Relaxed structures: R-3m BaGeF6(01-12) on F-43m GaAs(110)

2 cells of BaGeF6(01-12) on 3 of GaAs(110), with [2-1-10] along [1-1-2]; the film is strained by +1.7% and −4.8% in the plane and +1.2% along its normal. The learned potential PET-MAD placed the film on the substrate, for up to three pairs of terminations. DFT then relaxed up to 6 Å on each side of the interface, with the rest of the substrate held and the rest of the film rigid, and the same atoms of each slab alone.

The strained slab of R-3m BaGeF6(01-12) alone (12 Ba, 72 F and 12 Ge atoms), relaxed in r2SCAN+rVV10:
96
Lattice="3.9949 5.6497 0 -7.9899 5.6497 0 0 0 32" pbc="T T F"
F -0.283 7.853 6.572
F -4.276 10.683 6.573
F 0.263 5.508 7.503
F -3.732 8.335 7.5
F -1.98 1.914 7.641
F -5.974 4.74 7.641
Ge 0.308 7.214 8.076
Ge -3.687 10.04 8.077
Ba 0.347 2.953 8.322
Ba -3.648 5.779 8.322
F 2.587 4.191 8.725
F -1.408 7.016 8.726
F 0.196 0.408 8.874
F -3.799 3.233 8.87
F -1.588 4.46 9.691
F 0.844 6.645 9.718
F -5.582 7.285 9.691
F -3.152 9.467 9.718
F -0.932 2.285 10.714
F -4.927 5.11 10.713
F 0.625 4.176 10.782
F -3.369 7 10.783
Ba 2.944 5.346 11.255
Ba -1.051 8.171 11.254
Ge -1.066 3.959 11.351
Ge -5.06 6.784 11.351
F -2.754 3.69 11.892
F -1.248 5.632 11.944
F -6.749 6.516 11.89
F -5.245 8.456 11.944
F 0.964 6.744 12.777
F -3.031 9.569 12.777
F -0.487 3.505 12.984
F -4.482 6.33 12.984
F -0.817 1.029 13.861
F -4.812 3.854 13.861
F 1.764 4.65 13.855
F -2.231 7.475 13.855
Ba -2.476 4.924 14.437
Ge 1.52 6.337 14.439
Ba -6.471 7.749 14.437
Ge -2.475 9.162 14.439
F -2.716 2.374 15.021
F -6.711 5.199 15.021
F -0.139 5.994 15.016
F -4.134 8.819 15.016
F -0.468 3.519 15.893
F -4.463 6.344 15.893
F 2.076 5.93 16.099
F -1.919 8.755 16.099
F 0.331 1.426 16.97
F 1.745 3.454 16.976
F -3.664 4.251 16.97
F -2.25 6.279 16.976
Ge 0.087 3.112 17.554
Ge -3.908 5.937 17.554
Ba 0.086 7.349 17.552
Ba -3.909 10.174 17.552
F -1.572 2.77 18.131
F -0.154 4.799 18.136
F -5.567 5.595 18.131
F -4.149 7.624 18.136
F 2.095 5.944 19.008
F -1.9 8.769 19.008
F 0.643 2.706 19.215
F -3.352 5.531 19.215
F -3.63 2.987 20.078
F -7.625 5.812 20.078
F -1.078 6.653 20.058
F -5.073 9.477 20.058
Ge 2.688 5.504 20.639
Ge -1.307 8.329 20.639
Ba -1.338 4.115 20.747
Ba -5.333 6.94 20.747
F 1.023 5.196 21.237
F -2.972 8.021 21.237
F -1.52 1.525 21.258
F -5.515 4.35 21.258
F 0.69 2.72 22.33
F 3.267 5.063 22.297
F -3.305 5.545 22.33
F -0.728 7.888 22.297
F -2.459 3.384 23.213
F -1.002 5.369 23.243
F -6.454 6.209 23.213
F -4.998 8.194 23.243
Ba 1.284 6.495 23.7
Ba -2.711 9.32 23.7
Ge 1.32 2.235 23.965
Ge -2.675 5.06 23.965
F -0.341 1.759 24.474
F 1.26 3.954 24.502
F -4.336 4.584 24.474
F -2.735 6.779 24.502
F -1.976 4.529 25.465
F -5.971 7.354 25.465
